Relaxed structures from a DFT study of interstitial Ni inside the layer in free-standing monolayer GaSe

They can include metastable forms and reference structures, such as a clean host or a free molecule. Learned potentials proposed many of the starting structures, and made any amorphous part.

A slab (Ga72NiSe72), relaxed in rev-vdW-DF2:
145
Lattice="22.7553 0 0 -11.3777 19.7067 0 0 0 21" pbc="T T F"
Se 9.481 18.611 8.033
Se -0.007 2.19 8.076
Se 3.788 2.186 8.092
Se 7.584 2.189 8.086
Se 11.379 2.189 8.085
Se 15.176 2.186 8.09
Se 18.97 2.191 8.073
Se -1.896 5.47 8.091
Se 1.896 5.472 8.086
Se 5.688 5.473 8.085
Se 9.481 5.474 8.085
Se 13.274 5.473 8.084
Se 17.066 5.472 8.085
Se -3.793 8.759 8.084
Se 0 8.758 8.084
Se 3.793 8.759 8.086
Se 7.585 8.76 8.086
Se 11.377 8.76 8.085
Se 15.17 8.759 8.085
Se -5.69 12.044 8.086
Se -1.897 12.044 8.086
Se 1.897 12.044 8.085
Se 5.69 12.044 8.088
Se 9.482 12.049 8.093
Se 13.273 12.045 8.088
Se -7.589 15.33 8.096
Se -3.794 15.328 8.086
Se 0.001 15.328 8.086
Se 3.797 15.33 8.094
Se 7.581 15.333 8.078
Se 11.382 15.334 8.079
Se -9.484 18.605 8.078
Se -5.691 18.612 8.088
Se -1.896 18.612 8.087
Se 1.898 18.612 8.086
Se 5.692 18.605 8.078
Ga 0.033 0.02 9.266
Ga 7.584 0 9.265
Ga 11.379 0 9.265
Ga 18.931 0.022 9.264
Ga 1.888 3.281 9.266
Ga 5.687 3.284 9.265
Ga 9.482 3.284 9.263
Ga 13.276 3.284 9.264
Ga 17.076 3.281 9.264
Ga 20.859 3.277 9.268
Ga -3.794 6.569 9.263
Ga 0.001 6.57 9.264
Ga 3.792 6.568 9.264
Ga 7.585 6.569 9.263
Ga 11.378 6.569 9.263
Ga 15.17 6.568 9.263
Ga -5.689 9.854 9.264
Ga -1.896 9.853 9.263
Ga 1.896 9.854 9.264
Ga 5.689 9.854 9.265
Ga 9.481 9.855 9.265
Ga 13.273 9.854 9.265
Ga -7.585 13.137 9.268
Ga -3.793 13.138 9.265
Ga 0 13.138 9.264
Ga 3.793 13.137 9.267
Ga 7.584 13.146 9.268
Ga 11.379 13.147 9.269
Ga -5.688 16.424 9.268
Ga -1.896 16.422 9.265
Ga 1.896 16.423 9.266
Ga 5.696 16.426 9.271
Ga 9.481 16.383 9.268
Ga 13.267 16.427 9.272
Ga -7.592 19.701 9.268
Ga 3.799 19.701 9.267
Ni 9.482 18.613 10.5
Ga 0.033 0.019 11.731
Ga 7.585 0 11.723
Ga 11.379 0 11.723
Ga 18.93 0.019 11.73
Ga 1.888 3.281 11.726
Ga 5.687 3.284 11.723
Ga 9.482 3.284 11.721
Ga 13.276 3.284 11.721
Ga 17.076 3.28 11.724
Ga 20.859 3.276 11.724
Ga -3.794 6.57 11.721
Ga 0.001 6.57 11.721
Ga 3.792 6.569 11.722
Ga 7.585 6.569 11.722
Ga 11.378 6.569 11.721
Ga 15.17 6.568 11.721
Ga -5.689 9.854 11.722
Ga -1.896 9.853 11.721
Ga 1.896 9.853 11.722
Ga 5.689 9.854 11.723
Ga 9.481 9.855 11.723
Ga 13.274 9.854 11.723
Ga -7.585 13.136 11.725
Ga -3.793 13.138 11.723
Ga 0 13.138 11.722
Ga 3.793 13.136 11.724
Ga 7.584 13.147 11.728
Ga 11.379 13.147 11.728
Ga -5.687 16.423 11.725
Ga -1.896 16.422 11.723
Ga 1.896 16.423 11.724
Ga 5.696 16.426 11.728
Ga 9.483 16.385 11.733
Ga 13.267 16.427 11.729
Ga -7.593 19.701 11.727
Ga 3.799 19.702 11.726
Se -0.006 2.193 12.918
Se 3.789 2.189 12.9
Se 7.585 2.19 12.901
Se 11.379 2.19 12.9
Se 15.174 2.189 12.898
Se 18.969 2.192 12.918
Se -1.897 5.473 12.895
Se 1.896 5.474 12.901
Se 5.689 5.474 12.901
Se 9.481 5.474 12.9
Se 13.274 5.474 12.9
Se 17.066 5.474 12.899
Se -3.792 8.759 12.901
Se 0 8.759 12.901
Se 3.792 8.758 12.9
Se 7.585 8.759 12.901
Se 11.377 8.759 12.901
Se 15.17 8.758 12.9
Se -5.688 12.042 12.903
Se -1.896 12.042 12.901
Se 1.896 12.042 12.902
Se 5.689 12.042 12.904
Se 9.481 12.046 12.9
Se 13.274 12.042 12.904
Se -7.586 15.328 12.9
Se -3.792 15.327 12.904
Se 0 15.327 12.902
Se 3.794 15.328 12.899
Se 7.581 15.332 12.921
Se 11.383 15.331 12.922
Se -9.483 18.607 12.921
Se -5.689 18.613 12.904
Se -1.896 18.612 12.902
Se 1.896 18.612 12.903
Se 5.69 18.607 12.918
Se 9.481 18.612 12.967

A slab (Ga72NiSe72, charge -1, net moment 1 μB), relaxed in rev-vdW-DF2:
145
Lattice="22.7553 0 0 -11.3777 19.7067 0 0 0 21" pbc="T T F"
Se 9.482 18.609 7.566
Se 3.8 2.192 7.942
Se 15.162 2.192 7.941
Se -1.896 5.471 7.944
Se 9.481 12.032 7.942
Se -7.586 15.326 7.946
Se 3.793 15.325 7.945
Se 0.004 2.189 7.977
Se 7.586 2.187 7.964
Se 11.377 2.187 7.964
Se 18.959 2.189 7.976
Se 1.894 5.47 7.957
Se 5.689 5.473 7.964
Se 9.481 5.472 7.963
Se 13.273 5.473 7.964
Se 17.068 5.47 7.957
Se -3.793 8.756 7.96
Se 0.001 8.756 7.96
Se 3.793 8.756 7.964
Se 7.585 8.756 7.965
Se 11.378 8.756 7.965
Se 15.17 8.756 7.964
Se -5.69 12.041 7.96
Se -1.896 12.041 7.96
Se 1.897 12.041 7.96
Se 5.69 12.043 7.957
Se 13.273 12.044 7.958
Se -3.793 15.326 7.96
Se 0 15.326 7.96
Se 7.586 15.321 7.978
Se 11.376 15.321 7.978
Se -9.478 18.612 7.978
Se -5.692 18.609 7.957
Se -1.897 18.61 7.964
Se 1.899 18.609 7.957
Se 5.686 18.612 7.976
Ga 9.48 16.522 9.029
Ga 7.673 19.654 9.025
Ga 11.29 19.654 9.028
Ga 3.799 0.013 9.138
Ga 15.164 0.013 9.137
Ga -1.896 3.29 9.141
Ga 1.912 3.28 9.137
Ga 5.688 3.281 9.138
Ga 9.481 3.283 9.142
Ga 13.275 3.282 9.138
Ga 17.051 3.28 9.137
Ga -3.788 6.563 9.134
Ga -0.005 6.562 9.134
Ga 3.788 6.565 9.14
Ga 7.586 6.566 9.142
Ga 11.377 6.567 9.142
Ga 15.174 6.565 9.14
Ga -5.688 9.852 9.138
Ga -1.896 9.851 9.138
Ga 1.895 9.852 9.138
Ga 5.688 9.856 9.141
Ga 9.481 9.853 9.139
Ga 13.274 9.856 9.141
Ga -7.586 13.142 9.135
Ga -3.793 13.136 9.138
Ga 0.001 13.136 9.138
Ga 3.794 13.142 9.134
Ga 7.595 13.122 9.138
Ga 11.368 13.122 9.138
Ga -9.476 16.416 9.142
Ga -5.695 16.418 9.134
Ga -1.897 16.419 9.138
Ga 1.902 16.418 9.134
Ga 5.682 16.417 9.141
Ga -3.796 19.702 9.14
Ga 0.004 19.702 9.14
Ni 9.481 18.611 10.15
Ga 3.767 0.006 11.591
Ga 15.195 0.007 11.59
Ga 1.892 3.256 11.59
Ga 5.682 3.278 11.6
Ga 9.481 3.281 11.601
Ga 13.281 3.278 11.599
Ga 17.072 3.256 11.59
Ga 20.859 3.274 11.59
Ga -3.788 6.558 11.595
Ga -0.005 6.558 11.595
Ga 3.784 6.56 11.601
Ga 7.584 6.567 11.602
Ga 11.379 6.567 11.602
Ga 15.179 6.56 11.601
Ga -1.896 9.849 11.598
Ga -5.689 9.851 11.597
Ga 1.896 9.851 11.597
Ga 5.69 9.862 11.602
Ga 9.481 9.859 11.6
Ga 13.273 9.862 11.602
Ga -7.591 13.144 11.596
Ga -3.794 13.137 11.598
Ga 0.002 13.136 11.598
Ga 3.798 13.144 11.595
Ga 7.605 13.153 11.591
Ga 11.358 13.152 11.591
Ga -5.699 16.421 11.595
Ga -1.896 16.42 11.597
Ga 1.907 16.421 11.595
Ga 5.696 16.424 11.59
Ga 13.267 16.424 11.591
Ga -3.803 19.7 11.601
Ga 0.01 19.7 11.601
Ga 9.483 16.732 11.727
Ga 7.856 19.547 11.727
Ga 11.106 19.549 11.726
Se -0.014 2.138 12.722
Se 18.978 2.137 12.721
Se 7.621 15.363 12.722
Se 11.342 15.362 12.723
Se -9.533 18.622 12.721
Se 5.739 18.622 12.722
Se 3.789 2.185 12.784
Se 7.582 2.186 12.776
Se 11.381 2.186 12.776
Se 15.174 2.185 12.783
Se -1.897 5.463 12.777
Se 1.886 5.454 12.771
Se 5.686 5.47 12.776
Se 9.481 5.472 12.78
Se 13.277 5.47 12.776
Se 17.077 5.453 12.771
Se -3.793 8.751 12.772
Se 0.001 8.751 12.772
Se 3.792 8.757 12.775
Se 7.585 8.76 12.776
Se 11.377 8.76 12.776
Se 15.171 8.756 12.775
Se -5.693 12.042 12.773
Se -1.896 12.041 12.775
Se 1.901 12.043 12.772
Se 9.481 12.045 12.784
Se 5.7 12.059 12.772
Se 13.264 12.058 12.772
Se -7.593 15.33 12.778
Se -3.796 15.328 12.773
Se 0.004 15.328 12.772
Se 3.801 15.33 12.777
Se -5.71 18.61 12.772
Se -1.896 18.609 12.775
Se 1.917 18.61 12.771
Se 9.482 18.61 13.434

A slab (Ga72NiSe72, charge -2), relaxed in rev-vdW-DF2:
145
Lattice="22.7553 0 0 -11.3777 19.7067 0 0 0 21" pbc="T T F"
Se -1.923 5.599 7.94
Se 5.566 18.573 7.938
Se 0.049 2.186 7.972
Se 15.103 2.185 8.027
Se 17.037 5.534 8.027
Se 9.509 18.571 7.971
Se 3.797 2.162 8.128
Se 7.573 2.179 8.095
Se 11.343 2.188 8.076
Se 1.89 5.452 8.116
Se 5.679 5.461 8.095
Se 9.466 5.474 8.09
Se 13.254 5.486 8.076
Se -3.802 8.787 8.081
Se 0.013 8.775 8.078
Se 3.794 8.757 8.085
Se 7.582 8.76 8.095
Se 11.37 8.772 8.09
Se 15.155 8.789 8.076
Se -1.891 12.048 8.083
Se 1.9 12.041 8.085
Se 5.691 12.043 8.085
Se -5.685 12.051 8.087
Se 9.487 12.058 8.094
Se 13.277 12.059 8.095
Se -7.576 15.319 8.114
Se -3.784 15.322 8.097
Se -0.002 15.321 8.083
Se 3.785 15.308 8.078
Se 7.601 15.345 8.115
Se 11.404 15.338 8.127
Se -9.509 18.628 8.096
Se -5.677 18.608 8.114
Se -1.901 18.604 8.087
Se 1.866 18.606 8.081
Se 18.91 2.221 8.151
Ga 15.166 0.002 9.224
Ga 13.25 3.278 9.238
Ga 17.002 3.321 9.2
Ga -1.707 3.433 9.179
Ga -0.034 6.56 9.236
Ga 15.163 6.592 9.238
Ga 18.958 6.571 9.224
Ga 5.68 16.457 9.235
Ga 7.55 19.469 9.178
Ga 1.845 3.212 9.273
Ga 5.668 3.26 9.279
Ga 9.457 3.276 9.265
Ga 3.775 6.559 9.265
Ga 7.566 6.564 9.267
Ga 11.364 6.576 9.259
Ga -5.695 9.869 9.26
Ga -1.89 9.855 9.253
Ga 1.9 9.854 9.263
Ga 5.681 9.858 9.265
Ga 9.476 9.873 9.267
Ga 13.269 9.878 9.265
Ga -3.789 13.137 9.267
Ga 0.004 13.135 9.262
Ga 3.794 13.135 9.263
Ga -7.575 13.154 9.277
Ga 7.585 13.158 9.265
Ga 11.388 13.168 9.278
Ga -5.692 16.424 9.272
Ga -1.894 16.419 9.267
Ga 1.898 16.416 9.253
Ga -9.464 16.547 9.257
Ga 9.518 16.504 9.272
Ga -7.683 19.629 9.258
Ga -3.801 19.69 9.277
Ga -0.016 19.704 9.26
Ga 21.729 0.592 9.699
Ni 19.727 1.747 10.372
Ga 15.221 0.007 11.689
Ga -1.65 3.24 11.668
Ga 1.873 3.226 11.745
Ga 5.688 3.267 11.733
Ga 9.471 3.276 11.722
Ga 13.263 3.276 11.696
Ga 17.012 3.316 11.651
Ga -0.045 6.53 11.702
Ga 18.982 6.521 11.689
Ga 3.782 6.56 11.719
Ga 7.572 6.564 11.725
Ga 11.372 6.572 11.715
Ga 15.173 6.582 11.696
Ga -5.681 9.844 11.715
Ga -1.887 9.84 11.71
Ga 1.898 9.845 11.719
Ga 5.682 9.857 11.723
Ga 9.479 9.867 11.725
Ga 13.276 9.867 11.721
Ga -7.563 13.125 11.732
Ga -3.78 13.127 11.726
Ga 0.01 13.132 11.721
Ga 3.8 13.141 11.719
Ga 11.392 13.147 11.732
Ga 7.587 13.151 11.719
Ga -9.432 16.431 11.724
Ga -5.671 16.412 11.733
Ga -1.881 16.416 11.726
Ga 1.912 16.421 11.709
Ga 5.7 16.481 11.701
Ga 9.52 16.472 11.744
Ga 7.749 19.515 11.668
Ga -7.567 19.66 11.724
Ga -3.771 19.694 11.733
Ga 0.011 19.705 11.715
Ga -11.233 19.624 11.765
Se 18.93 2.209 12.678
Se 3.819 2.169 12.905
Se 7.595 2.183 12.914
Se 11.373 2.191 12.891
Se 15.141 2.191 12.874
Se -1.91 5.451 12.909
Se 1.885 5.47 12.867
Se 5.684 5.471 12.906
Se 9.478 5.475 12.895
Se 13.273 5.475 12.872
Se 17.051 5.499 12.875
Se -3.783 8.731 12.864
Se 0.003 8.743 12.88
Se 3.793 8.757 12.902
Se 7.583 8.76 12.897
Se 11.376 8.761 12.895
Se 15.167 8.762 12.891
Se -5.665 12.02 12.908
Se -1.882 12.029 12.897
Se 1.904 12.038 12.898
Se 5.691 12.043 12.902
Se 9.482 12.048 12.906
Se 13.285 12.038 12.914
Se -7.545 15.293 12.92
Se -3.764 15.311 12.907
Se 0.019 15.322 12.896
Se 3.808 15.332 12.88
Se 7.583 15.339 12.866
Se 11.409 15.316 12.904
Se -5.639 18.595 12.92
Se -1.865 18.603 12.909
Se 1.924 18.617 12.864
Se 5.702 18.635 12.909
Se -9.334 18.527 13.048
Se 0.077 2.178 13.06
Se 9.53 18.55 13.061
